Relaxed structures: Fd-3m MgAl2O4(111) on Cmcm Ta3N5(110)

2 cells of MgAl2O4(111) on 1 of Ta3N5(110), with [1-10] along [1-10]; the film is strained by +4.0% and −4.0% in the plane and +0.1% along its normal. The learned potential PET-MAD placed the film on the substrate, for up to three pairs of terminations. DFT then relaxed up to 6 Å on each side of the interface, with the rest of the substrate held and the rest of the film rigid, and the same atoms of each slab alone.

The strained slab of Fd-3m MgAl2O4(111) alone (32 Al, 16 Mg and 64 O atoms), relaxed in r2SCAN+rVV10:
112
Lattice="5.4743 0 0 0 10.272 0 0 0 32" pbc="T T F"
Al 4.256 8.75 7.069
Mg 4.255 1.919 7.321
Mg 1.516 6.761 7.429
O 4.256 0.038 7.709
O 0.089 7.926 7.682
O 2.936 7.935 7.664
O 1.518 5.065 7.949
O 0.192 2.771 8.035
O 2.843 2.771 8.034
O 4.256 5.356 8.006
O 1.516 0.205 8.052
Al 1.518 1.98 8.93
Al 0.15 4.392 8.882
Al 2.887 4.392 8.881
Al 4.259 6.881 9
Al 0.216 9.767 9.093
Al 2.815 9.766 9.092
O 4.252 8.793 9.776
O 1.518 3.596 9.998
O 0.249 0.98 10.145
O 2.784 0.98 10.143
O 0.037 6.207 10.103
O 3.001 6.211 10.101
O 1.516 8.999 10.148
O 4.255 3.959 10.156
Mg 4.253 2.115 10.735
Mg 1.519 7.146 10.797
Al 4.255 5.444 11.321
Al 1.517 0.366 11.395
Mg 1.516 3.738 11.907
Mg 4.253 8.852 11.877
O 1.52 1.872 12.547
O 4.257 7.008 12.547
O 0.026 4.762 12.58
O 3.008 4.759 12.581
O 0.271 9.895 12.581
O 2.763 9.898 12.58
O 4.256 2.115 12.691
O 1.519 7.251 12.691
Al 0.15 1.231 13.671
Al 2.887 1.232 13.672
Al 4.255 3.799 13.672
Al 0.15 6.368 13.672
Al 2.887 6.367 13.671
Al 1.518 8.935 13.672
O 1.517 0.348 14.651
O 4.254 5.484 14.651
O 4.254 0.592 14.795
O 0.028 2.841 14.761
O 3.01 2.836 14.762
O 1.517 5.728 14.795
O 0.273 7.973 14.762
O 2.765 7.977 14.761
Mg 1.52 3.858 15.415
Mg 4.257 8.994 15.415
Al 4.256 2.087 16
Al 1.519 7.223 16
Mg 1.517 0.318 16.586
Mg 4.254 5.454 16.586
O 0.026 1.338 17.239
O 3.008 1.335 17.239
O 4.257 3.584 17.206
O 0.271 6.471 17.239
O 2.763 6.474 17.239
O 1.52 8.72 17.206
O 1.519 3.827 17.35
O 4.256 8.963 17.35
Al 4.255 0.375 18.33
Al 0.15 2.944 18.33
Al 2.887 2.943 18.329
Al 1.518 5.511 18.33
Al 0.15 8.079 18.329
Al 2.887 8.08 18.33
O 4.254 2.06 19.31
O 1.517 7.196 19.31
O 0.273 4.548 19.421
O 2.765 4.553 19.42
O 0.028 9.689 19.42
O 3.01 9.684 19.421
O 1.517 2.304 19.454
O 4.254 7.44 19.454
Mg 1.52 0.456 20.147
Mg 4.258 5.573 20.124
Al 4.256 8.962 20.635
Al 1.519 3.869 20.699
Mg 4.256 2.163 21.213
Mg 1.52 7.218 21.289
O 4.256 0.313 21.838
O 1.517 5.367 21.832
O 0.269 3.102 21.878
O 2.769 3.104 21.877
O 0.052 8.351 21.858
O 2.985 8.351 21.858
O 4.256 5.728 22.016
O 1.52 0.518 22.162
Al 0.096 9.856 22.933
Al 2.943 9.855 22.933
Al 1.52 2.401 22.994
Al 0.151 4.936 23.132
Al 2.885 4.934 23.13
Al 4.255 7.36 23.09
O 4.256 9.114 23.939
O 1.517 3.956 23.96
O 4.255 4.229 24.04
O 0.111 6.554 23.969
O 2.924 6.553 23.966
O 0.232 1.357 24.246
O 2.809 1.361 24.247
O 1.518 9.312 24.259
Mg 4.259 2.511 24.522
Mg 1.519 7.434 24.681
Al 1.522 0.578 25.042
